Relaxed structures: Ta3Ir5

Hydrostatic pressure was applied to Ta3Ir5. The atoms and the lattice relaxed at each pressure.

Ta3Ir5 (Amm2), relaxed in LDA (VASP):
{"group": "Amm2", "cell": {"a": 4.497, "b": 5.566, "c": 9.599}, "sites": [["Ir", "2b", 0.5, 0, 0.8322], ["Ir", "4d", 0, 0.2459, 0.7591], ["Ir", "4e", 0.5, 0.25, 0.5817], ["Ta", "2a", 0, 0, 0.0016], ["Ta", "2a", 0, 0, 0.5115], ["Ta", "2b", 0.5, 0, 0.3232]]}

Ta3Ir5 (Amm2), relaxed in OFR2 (VASP):
{"group": "Amm2", "cell": {"a": 4.522, "b": 5.595, "c": 9.647}, "sites": [["Ir", "2b", 0.5, 0, 0.8322], ["Ir", "4d", 0, 0.2459, 0.7597], ["Ir", "4e", 0.5, 0.25, 0.0814], ["Ta", "2a", 0, 0, 0.0013], ["Ta", "2a", 0, 0, 0.513], ["Ta", "2b", 0.5, 0, 0.3213]]}

Ta3Ir5 (Amm2), relaxed in r2SCAN+SOC (our DFT code):
{"group": "Amm2", "cell": {"a": 4.531, "b": 5.609, "c": 9.676}, "sites": [["Ir", "2b", 0.5, 0, 0.8323], ["Ir", "4d", 0, 0.246, 0.7599], ["Ir", "4e", 0.5, 0.25, 0.5815], ["Ta", "2a", 0, 0, 0.0008], ["Ta", "2a", 0, 0, 0.5138], ["Ta", "2b", 0.5, 0, 0.3202]]}

Ta3Ir5 (Amm2), relaxed in HSE06 (our DFT code):
{"group": "Amm2", "cell": {"a": 4.522, "b": 5.587, "c": 9.667}, "sites": [["Ir", "2b", 0.5, 0, 0.8323], ["Ir", "4d", 0, 0.2453, 0.7603], ["Ir", "4e", 0.5, 0.2495, 0.0814], ["Ta", "2a", 0, 0, 0.0005], ["Ta", "2a", 0, 0, 0.5159], ["Ta", "2b", 0.5, 0, 0.318]]}

Ta3Ir5 (Amm2), at 3 GPa, relaxed in r2SCAN (our DFT code):
{"group": "Amm2", "cell": {"a": 4.522, "b": 5.591, "c": 9.64}, "sites": [["Ir", "2b", 0.5, 0, 0.8322], ["Ir", "4d", 0, 0.2458, 0.7598], ["Ir", "4e", 0.5, 0.2499, 0.5813], ["Ta", "2a", 0, 0, 0.0013], ["Ta", "2a", 0, 0, 0.5136], ["Ta", "2b", 0.5, 0, 0.3207]]}

Ta3Ir5 (Amm2), at 3 GPa, relaxed in PBEsol (our DFT code):
{"group": "Amm2", "cell": {"a": 4.499, "b": 5.569, "c": 9.595}, "sites": [["Ir", "2b", 0.5, 0, 0.8321], ["Ir", "4d", 0, 0.2456, 0.7591], ["Ir", "4e", 0.5, 0.2497, 0.5817], ["Ta", "2a", 0, 0, 0.0019], ["Ta", "2a", 0, 0, 0.5115], ["Ta", "2b", 0.5, 0, 0.323]]}

Ta3Ir5 (Amm2), at 3 GPa, relaxed in OFR2 (VASP):
{"group": "Amm2", "cell": {"a": 4.509, "b": 5.578, "c": 9.615}, "sites": [["Ir", "2b", 0.5, 0, 0.8322], ["Ir", "4d", 0, 0.2458, 0.7596], ["Ir", "4e", 0.5, 0.2499, 0.5814], ["Ta", "2a", 0, 0, 0.0016], ["Ta", "2a", 0, 0, 0.5126], ["Ta", "2b", 0.5, 0, 0.3218]]}

Ta3Ir5 (Amm2), at 3 GPa, relaxed in r2SCAN+SOC (our DFT code):
{"group": "Amm2", "cell": {"a": 4.518, "b": 5.592, "c": 9.642}, "sites": [["Ir", "2b", 0.5, 0, 0.8323], ["Ir", "4d", 0, 0.246, 0.7598], ["Ir", "4e", 0.5, 0.2499, 0.5815], ["Ta", "2a", 0, 0, 0.0011], ["Ta", "2a", 0, 0, 0.5133], ["Ta", "2b", 0.5, 0, 0.3208]]}

Ta3Ir5 (Amm2), at 6 GPa, relaxed in r2SCAN (our DFT code):
{"group": "Amm2", "cell": {"a": 4.509, "b": 5.574, "c": 9.608}, "sites": [["Ir", "2b", 0.5, 0, 0.8322], ["Ir", "4d", 0, 0.2458, 0.7597], ["Ir", "4e", 0.5, 0.2499, 0.5814], ["Ta", "2a", 0, 0, 0.0015], ["Ta", "2a", 0, 0, 0.5131], ["Ta", "2b", 0.5, 0, 0.3212]]}

Ta3Ir5 (Amm2), at 6 GPa, relaxed in PBEsol (our DFT code):
{"group": "Amm2", "cell": {"a": 4.486, "b": 5.552, "c": 9.565}, "sites": [["Ir", "2b", 0.5, 0, 0.8321], ["Ir", "4d", 0, 0.2457, 0.759], ["Ir", "4e", 0.5, 0.2497, 0.5817], ["Ta", "2a", 0, 0, 0.0021], ["Ta", "2a", 0, 0, 0.5112], ["Ta", "2b", 0.5, 0, 0.3233]]}

Ta3Ir5 (Amm2), at 6 GPa, relaxed in OFR2 (VASP):
{"group": "Amm2", "cell": {"a": 4.496, "b": 5.562, "c": 9.584}, "sites": [["Ir", "2b", 0.5, 0, 0.8321], ["Ir", "4d", 0, 0.2459, 0.7594], ["Ir", "4e", 0.5, 0.2498, 0.5814], ["Ta", "2a", 0, 0, 0.0018], ["Ta", "2a", 0, 0, 0.5121], ["Ta", "2b", 0.5, 0, 0.3223]]}

Ta3Ir5 (Amm2), at 6 GPa, relaxed in r2SCAN+SOC (our DFT code):
{"group": "Amm2", "cell": {"a": 4.505, "b": 5.575, "c": 9.61}, "sites": [["Ir", "2b", 0.5, 0, 0.8322], ["Ir", "4d", 0, 0.246, 0.7596], ["Ir", "4e", 0.5, 0.2498, 0.5815], ["Ta", "2a", 0, 0, 0.0013], ["Ta", "2a", 0, 0, 0.5129], ["Ta", "2b", 0.5, 0, 0.3214]]}

Ta3Ir5 (Amm2), at 12 GPa, relaxed in r2SCAN (our DFT code):
{"group": "Amm2", "cell": {"a": 4.484, "b": 5.543, "c": 9.549}, "sites": [["Ir", "2b", 0.5, 0, 0.8322], ["Ir", "4d", 0, 0.2459, 0.7594], ["Ir", "4e", 0.5, 0.2498, 0.5814], ["Ta", "2a", 0, 0, 0.002], ["Ta", "2a", 0, 0, 0.5123], ["Ta", "2b", 0.5, 0, 0.3222]]}

Ta3Ir5 (Amm2), at 12 GPa, relaxed in PBEsol (our DFT code):
{"group": "Amm2", "cell": {"a": 4.462, "b": 5.521, "c": 9.509}, "sites": [["Ir", "2b", 0.5, 0, 0.8321], ["Ir", "4d", 0, 0.2458, 0.7587], ["Ir", "4e", 0.5, 0.2497, 0.5818], ["Ta", "2a", 0, 0, 0.0024], ["Ta", "2a", 0, 0, 0.5106], ["Ta", "2b", 0.5, 0, 0.3241]]}

Ta3Ir5 (Amm2), at 12 GPa, relaxed in LDA (VASP):
{"group": "Amm2", "cell": {"a": 4.448, "b": 5.506, "c": 9.487}, "sites": [["Ir", "2b", 0.5, 0, 0.8323], ["Ir", "4d", 0, 0.246, 0.7586], ["Ir", "4e", 0.5, 0.2497, 0.5817], ["Ta", "2a", 0, 0, 0.0024], ["Ta", "2a", 0, 0, 0.5102], ["Ta", "2b", 0.5, 0, 0.3246]]}

Ta3Ir5 (Amm2), at 12 GPa, relaxed in OFR2 (VASP):
{"group": "Amm2", "cell": {"a": 4.472, "b": 5.531, "c": 9.527}, "sites": [["Ir", "2b", 0.5, 0, 0.8321], ["Ir", "4d", 0, 0.246, 0.7591], ["Ir", "4e", 0.5, 0.2497, 0.5815], ["Ta", "2a", 0, 0, 0.0022], ["Ta", "2a", 0, 0, 0.5114], ["Ta", "2b", 0.5, 0, 0.323]]}

Ta3Ir5 (Amm2), at 12 GPa, relaxed in r2SCAN+SOC (our DFT code):
{"group": "Amm2", "cell": {"a": 4.481, "b": 5.543, "c": 9.551}, "sites": [["Ir", "2b", 0.5, 0, 0.8322], ["Ir", "4d", 0, 0.2461, 0.7593], ["Ir", "4e", 0.5, 0.2498, 0.5816], ["Ta", "2a", 0, 0, 0.0017], ["Ta", "2a", 0, 0, 0.5121], ["Ta", "2b", 0.5, 0, 0.3223]]}

Ta3Ir5 (Amm2), at 12 GPa, relaxed in HSE06 (our DFT code):
{"group": "Amm2", "cell": {"a": 4.475, "b": 5.525, "c": 9.54}, "sites": [["Ir", "2b", 0.5, 0, 0.8322], ["Ir", "4d", 0, 0.2455, 0.7597], ["Ir", "4e", 0.5, 0.25, 0.0814], ["Ta", "2a", 0, 0, 0.0017], ["Ta", "2a", 0, 0, 0.5139], ["Ta", "2b", 0.5, 0, 0.3202]]}
